Relaxed structures from a DFT study of (3-aminopropyl)triethoxysilane adsorbed on bare α-MoO3(010)

They can include metastable forms and reference structures, such as a clean host or a free molecule. Learned potentials proposed many of the starting structures, and made any amorphous part.

A slab (C9H23Mo18NO57Si), relaxed in r2SCAN+rVV10 with the first 27 atoms held:
109
Lattice="11.0355 0 0 0 11.7096 0 0 0 30" pbc="T T F"
O 2.753 3.767 5
O 6.432 3.767 5
O 10.111 3.767 5
O 2.753 7.671 5
O 6.432 7.671 5
O 10.111 7.671 5
O 2.753 11.574 5
O 6.432 11.574 5
O 10.111 11.574 5
Mo 2.754 3.602 6.657
Mo 6.432 3.602 6.657
Mo 10.111 3.602 6.657
Mo 2.754 7.505 6.657
Mo 6.432 7.505 6.657
Mo 10.111 7.505 6.657
Mo 2.754 11.409 6.657
Mo 6.432 11.409 6.657
Mo 10.111 11.409 6.657
O 2.754 1.868 6.876
O 6.432 1.868 6.876
O 10.111 1.868 6.876
O 2.754 5.771 6.876
O 6.432 5.771 6.876
O 10.111 5.771 6.876
O 2.754 9.674 6.876
O 6.432 9.674 6.876
O 10.111 9.674 6.876
O 0.92 11.691 7.14
O 4.594 0.011 7.203
O 8.261 0.007 7.173
O 0.917 3.898 7.216
O 4.595 3.906 7.197
O 8.274 3.902 7.196
O 0.914 7.806 7.22
O 4.59 7.789 7.205
O 8.273 7.792 7.202
O 6.434 11.706 8.933
O 10.065 11.678 8.939
O 2.76 3.916 9.035
O 6.446 3.941 9.038
O 10.127 3.86 9.027
O 10.129 7.821 9.039
O 2.783 0.013 9.078
O 2.725 7.84 9.051
O 6.434 7.762 9.052
O 1.035 1.948 9.344
O 8.258 2.044 9.343
O 4.616 2.075 9.335
O 8.323 5.922 9.348
O 4.616 9.807 9.288
O 8.253 9.808 9.314
O 0.906 5.926 9.39
O 4.566 5.936 9.378
Mo 4.55 0.324 9.475
Mo 8.223 0.299 9.508
O 0.868 9.902 9.498
Mo 0.923 4.19 9.551
Mo 4.603 4.19 9.578
Mo 8.289 4.185 9.571
Mo 0.906 8.139 9.584
Mo 4.597 8.093 9.567
Mo 8.268 8.087 9.566
Mo 0.711 0.323 9.874
O 4.697 0.06 11.134
O 8.15 0.071 11.16
O 10.839 0.689 11.24
O 0.902 3.956 11.207
O 4.615 4.01 11.236
O 8.294 4.032 11.233
O 0.909 7.916 11.243
O 8.285 7.946 11.23
O 4.568 7.995 11.238
H 2.805 10.792 11.33
N 1.946 11.266 11.601
H 2.892 1.371 12.078
H 1.35 10.574 12.054
H 2.775 5.695 12.213
C 2.267 0.631 12.583
H 1.329 1.112 12.857
H 10.579 3.122 13.255
C 2.815 5.966 13.269
H 2.501 7.007 13.364
H 3.787 11.144 13.52
H 9.728 1.621 13.64
H 3.85 5.878 13.603
H 0.88 5.134 13.712
C 2.965 0.091 13.821
C 9.95 2.628 13.999
O 2.349 3.715 13.975
H 9.011 3.18 14.072
C 1.91 5.072 14.082
H 4.348 1.712 14.189
H 2.249 11.2 14.391
C 3.503 1.232 14.695
Si 2.292 2.575 15.131
H 1.917 5.376 15.133
O 0.834 1.839 15.252
C 10.645 2.577 15.341
H 3.908 0.811 15.621
H 10.841 3.591 15.715
H 10.02 2.072 16.084
O 2.655 3.342 16.533
C 2.471 2.749 17.815
H 3.089 1.846 17.9
H 1.425 2.442 17.933
H 3.902 4.04 18.767
H 2.241 4.645 18.801
C 2.857 3.749 18.88
H 2.721 3.319 19.873

A slab (C9H23Mo18NO57Si), relaxed in r2SCAN+rVV10 with the first 27 atoms held:
109
Lattice="11.0355 0 0 0 11.7096 0 0 0 30" pbc="T T F"
O 2.753 3.767 5
O 6.432 3.767 5
O 10.111 3.767 5
O 2.753 7.671 5
O 6.432 7.671 5
O 10.111 7.671 5
O 2.753 11.574 5
O 6.432 11.574 5
O 10.111 11.574 5
Mo 2.754 3.602 6.657
Mo 6.432 3.602 6.657
Mo 10.111 3.602 6.657
Mo 2.754 7.505 6.657
Mo 6.432 7.505 6.657
Mo 10.111 7.505 6.657
Mo 2.754 11.409 6.657
Mo 6.432 11.409 6.657
Mo 10.111 11.409 6.657
O 2.754 1.868 6.876
O 6.432 1.868 6.876
O 10.111 1.868 6.876
O 2.754 5.771 6.876
O 6.432 5.771 6.876
O 10.111 5.771 6.876
O 2.754 9.674 6.876
O 6.432 9.674 6.876
O 10.111 9.674 6.876
O 0.937 0.002 7.196
O 4.588 0.002 7.217
O 8.267 0.003 7.153
O 0.914 3.898 7.211
O 4.587 3.898 7.21
O 8.265 3.905 7.187
O 0.916 7.802 7.2
O 4.594 7.793 7.197
O 8.273 7.798 7.197
O 10.095 0.027 8.919
O 2.732 3.854 9.033
O 6.413 3.912 9.044
O 10.095 3.943 9.013
O 2.756 7.812 9.019
O 6.433 7.77 9.036
O 10.12 7.806 9.03
O 6.47 11.705 8.958
O 2.798 11.654 9.153
O 8.27 2.071 9.312
O 0.928 5.933 9.335
O 4.637 9.811 9.322
O 8.265 9.823 9.319
O 0.929 9.867 9.319
O 0.771 2.007 9.379
O 4.605 2.009 9.367
O 4.56 5.908 9.367
O 8.264 5.926 9.355
Mo 4.664 0.261 9.545
Mo 8.342 0.321 9.496
Mo 0.889 4.205 9.535
Mo 0.918 8.136 9.541
Mo 4.572 4.172 9.563
Mo 8.255 4.188 9.575
Mo 4.598 8.085 9.562
Mo 8.272 8.1 9.562
Mo 0.963 0.3 9.76
O 4.811 0.065 11.203
O 8.353 0.131 11.155
H 3.06 1.741 11.183
O 0.902 4.033 11.207
O 4.534 3.979 11.226
O 8.274 4.026 11.237
O 4.582 7.937 11.224
O 0.935 7.964 11.202
O 8.282 7.951 11.226
O 0.215 11.552 11.197
N 2.17 1.336 11.464
H 1.547 2.135 11.573
H 6.761 1.448 12.714
C 2.306 0.703 12.808
H 10.996 2.066 12.824
H 1.695 11.509 12.831
H 3.349 0.425 12.943
H 9.275 10.384 12.854
H 10.605 9.224 13.004
C 9.918 9.862 13.567
C 6.687 1.853 13.724
H 6.156 2.806 13.681
H 8.632 2.758 13.692
H 2.395 2.608 13.783
C 1.838 1.67 13.89
C 0.322 1.929 13.851
H 8.53 8.277 13.983
H 6.109 1.153 14.331
C 8.067 2.05 14.309
O 10.728 10.807 14.275
O 8.746 0.795 14.354
H 0.106 2.874 14.36
C 9.089 9.04 14.528
Si 10.335 0.62 14.692
H 2.122 1.255 14.861
H 8.375 9.677 15.055
H 8.003 2.466 15.322
H 9.728 8.546 15.262
O 10.698 0.824 16.271
H 0.977 10.216 16.684
H 9.624 10.883 16.946
C 10.432 11.548 17.271
C 0.645 10.75 17.576
H 1.447 11.411 17.907
H 10.083 0.371 18.16
H 0.449 10.022 18.366

A slab (C9H23Mo18NO57Si), relaxed in r2SCAN+rVV10 with the first 27 atoms held:
109
Lattice="11.0355 0 0 0 11.7096 0 0 0 30" pbc="T T F"
O 2.753 3.767 5
O 6.432 3.767 5
O 10.111 3.767 5
O 2.753 7.671 5
O 6.432 7.671 5
O 10.111 7.671 5
O 2.753 11.574 5
O 6.432 11.574 5
O 10.111 11.574 5
Mo 2.754 3.602 6.657
Mo 6.432 3.602 6.657
Mo 10.111 3.602 6.657
Mo 2.754 7.505 6.657
Mo 6.432 7.505 6.657
Mo 10.111 7.505 6.657
Mo 2.754 11.409 6.657
Mo 6.432 11.409 6.657
Mo 10.111 11.409 6.657
O 2.754 1.868 6.876
O 6.432 1.868 6.876
O 10.111 1.868 6.876
O 2.754 5.771 6.876
O 6.432 5.771 6.876
O 10.111 5.771 6.876
O 2.754 9.674 6.876
O 6.432 9.674 6.876
O 10.111 9.674 6.876
O 0.914 3.901 7.19
O 4.595 3.901 7.197
O 8.27 3.899 7.193
O 0.914 7.804 7.181
O 4.598 7.803 7.201
O 8.266 7.805 7.199
O 0.915 11.708 7.185
O 4.597 11.702 7.201
O 8.268 11.706 7.204
O 10.116 0 9.008
O 2.748 3.895 9.012
O 6.434 3.897 9.046
O 10.114 3.898 9.018
O 2.743 7.804 8.999
O 10.118 7.803 8.998
O 2.751 11.706 9.012
O 6.429 7.802 9.093
O 6.436 11.699 9.072
O 0.915 2.026 9.335
O 4.596 2.018 9.313
O 8.271 2.026 9.342
O 0.915 5.932 9.346
O 8.274 5.933 9.336
O 0.913 9.844 9.324
O 4.588 5.928 9.358
O 4.583 9.836 9.381
O 8.282 9.835 9.367
Mo 0.91 8.108 9.547
Mo 0.917 0.292 9.557
Mo 4.585 0.289 9.566
Mo 8.286 0.292 9.562
Mo 0.914 4.198 9.558
Mo 4.587 4.191 9.558
Mo 8.276 4.201 9.567
Mo 4.575 8.095 9.585
Mo 8.281 8.097 9.582
O 0.917 0.127 11.216
O 8.361 0.139 11.225
O 4.509 0.17 11.232
O 0.912 4.021 11.218
O 4.54 3.987 11.21
O 8.319 4.044 11.224
O 4.442 7.908 11.232
O 8.411 7.911 11.23
O 0.905 7.952 11.208
H 6.547 2.07 12.056
H 6.938 10.551 12.104
N 6.378 9.764 12.413
H 5.411 10.071 12.383
H 6.33 6.966 12.589
C 6.577 1.846 13.125
H 1.36 6.247 13.098
H 6.253 0.815 13.272
H 2.586 4.077 13.308
H 7.611 1.947 13.459
H 4.647 2.711 13.505
O 6.152 4.127 13.673
O 3.866 5.646 13.659
C 6.382 6.906 13.68
H 7.803 9.208 13.822
C 6.733 9.435 13.796
C 5.676 2.8 13.871
H 7.436 6.714 13.915
C 2.724 4.881 14.04
C 1.506 5.774 14.069
H 4.877 8.404 14.093
Si 5.378 5.458 14.233
H 0.614 5.192 14.306
C 5.941 8.234 14.296
H 6.567 10.284 14.478
H 1.624 6.558 14.819
H 5.669 2.564 14.943
H 2.89 4.424 15.022
H 6.035 8.184 15.385
O 5.213 5.328 15.862
H 6.955 4.246 16.188
H 7.494 6.641 16.619
C 6.246 4.881 16.734
C 6.97 6.048 17.372
H 5.773 4.263 17.502
H 6.263 6.697 17.89
H 7.706 5.69 18.094

A slab (C9H23Mo18NO57Si), relaxed in r2SCAN+rVV10 with the first 27 atoms held:
109
Lattice="11.0355 0 0 0 11.7096 0 0 0 30" pbc="T T F"
O 2.753 3.767 5
O 6.432 3.767 5
O 10.111 3.767 5
O 2.753 7.671 5
O 6.432 7.671 5
O 10.111 7.671 5
O 2.753 11.574 5
O 6.432 11.574 5
O 10.111 11.574 5
Mo 2.754 3.602 6.657
Mo 6.432 3.602 6.657
Mo 10.111 3.602 6.657
Mo 2.754 7.505 6.657
Mo 6.432 7.505 6.657
Mo 10.111 7.505 6.657
Mo 2.754 11.409 6.657
Mo 6.432 11.409 6.657
Mo 10.111 11.409 6.657
O 2.754 1.868 6.876
O 6.432 1.868 6.876
O 10.111 1.868 6.876
O 2.754 5.771 6.876
O 6.432 5.771 6.876
O 10.111 5.771 6.876
O 2.754 9.674 6.876
O 6.432 9.674 6.876
O 10.111 9.674 6.876
O 0.915 3.901 7.192
O 4.593 3.9 7.193
O 8.271 3.9 7.192
O 0.91 7.806 7.204
O 4.592 7.803 7.182
O 8.277 7.805 7.2
O 0.912 11.701 7.2
O 4.593 11.707 7.189
O 8.275 11.704 7.197
O 2.757 0 9.017
O 6.427 -0.001 9.013
O 2.755 3.895 9.028
O 6.431 3.895 9.024
O 10.11 3.897 9.027
O 2.76 7.801 9.001
O 6.424 7.803 8.995
O 10.113 7.804 9.075
O 10.117 11.7 9.068
O 0.909 2.028 9.31
O 4.593 2.028 9.343
O 8.278 2.027 9.329
O 0.915 5.923 9.327
O 4.593 5.927 9.336
O 8.272 5.925 9.326
O 4.591 9.837 9.335
O 0.936 9.834 9.4
O 8.257 9.838 9.364
Mo 4.594 8.1 9.549
Mo 0.925 0.3 9.572
Mo 4.596 0.292 9.56
Mo 8.267 0.291 9.566
Mo 0.914 4.192 9.557
Mo 4.593 4.194 9.564
Mo 8.269 4.194 9.557
Mo 0.925 8.094 9.578
Mo 8.261 8.102 9.57
O 4.595 0.125 11.22
O 1.01 0.203 11.236
O 8.195 0.156 11.223
O 0.915 4.027 11.218
O 4.598 4.033 11.223
O 8.26 4.038 11.219
O 1.045 7.862 11.225
O 4.593 7.931 11.208
O 8.123 7.887 11.214
H 0.283 9.937 12.327
N 10.308 9.858 12.335
H 10.198 1.679 12.482
H 9.944 10.773 12.586
H 10.064 7.876 12.939
H 7.802 1.968 13.13
H 6.572 10.278 13.141
H 9.94 3.248 13.257
C 9.891 8.88 13.339
C 9.926 2.169 13.421
H 8.813 8.984 13.469
H 4.947 9.821 13.677
H 6.266 8.646 13.766
C 8.556 1.724 13.883
C 6.013 9.701 13.881
O 8.506 0.309 14.071
H 10.689 1.927 14.164
H 0.599 8.688 14.584
C 10.583 8.977 14.7
H 8.282 2.226 14.815
H 0.135 11.063 14.861
C 6.341 10.18 15.28
H 10.123 8.23 15.354
C 10.505 10.356 15.372
H 6.075 11.238 15.393
Si 8.835 11.176 15.427
O 7.729 9.985 15.571
H 5.776 9.614 16.025
H 10.897 10.28 16.392
O 8.746 0.567 16.637
C 8.95 0.232 18.007
H 0.002 0.766 18.035
H 9.122 10.864 18.12
H 9.939 2.088 18.449
H 8.031 0.47 18.55
C 10.117 1.018 18.563
H 10.255 0.8 19.624

The free adsorbate (C9H23NO3Si), relaxed in r2SCAN+rVV10:
37
C9H23NO3Si
N 0.245 -2.838 -3.458
C 0.722 -1.913 -2.433
C 0.977 -2.531 -1.06
C 1.519 -1.528 -0.033
Si 0.395 -0.12 0.393
O 0.419 1.005 -0.785
C 0.104 2.39 -0.665
C 0.828 3.156 -1.747
O -1.088 -0.784 0.609
C -2.252 0.016 0.804
C -3.043 0.124 -0.482
O 0.839 0.683 1.753
C 0.744 0.126 3.06
C 0.605 1.242 4.07
H 0.902 -3.602 -3.568
H -0.628 -3.259 -3.16
H 1.644 -1.448 -2.8
H -0.007 -1.103 -2.345
H 0.042 -2.963 -0.689
H 1.684 -3.361 -1.177
H 2.471 -1.109 -0.378
H 1.747 -2.05 0.904
H -0.981 2.519 -0.77
H 0.39 2.75 0.328
H 0.545 2.783 -2.732
H 1.907 3.044 -1.635
H 0.58 4.218 -1.693
H -1.976 1.013 1.174
H -2.851 -0.463 1.584
H -3.331 -0.868 -0.831
H -2.444 0.598 -1.262
H -3.948 0.715 -0.33
H -0.115 -0.553 3.118
H 1.647 -0.462 3.265
H 1.458 1.918 4.009
H 0.554 0.837 5.082
H -0.303 1.818 3.881
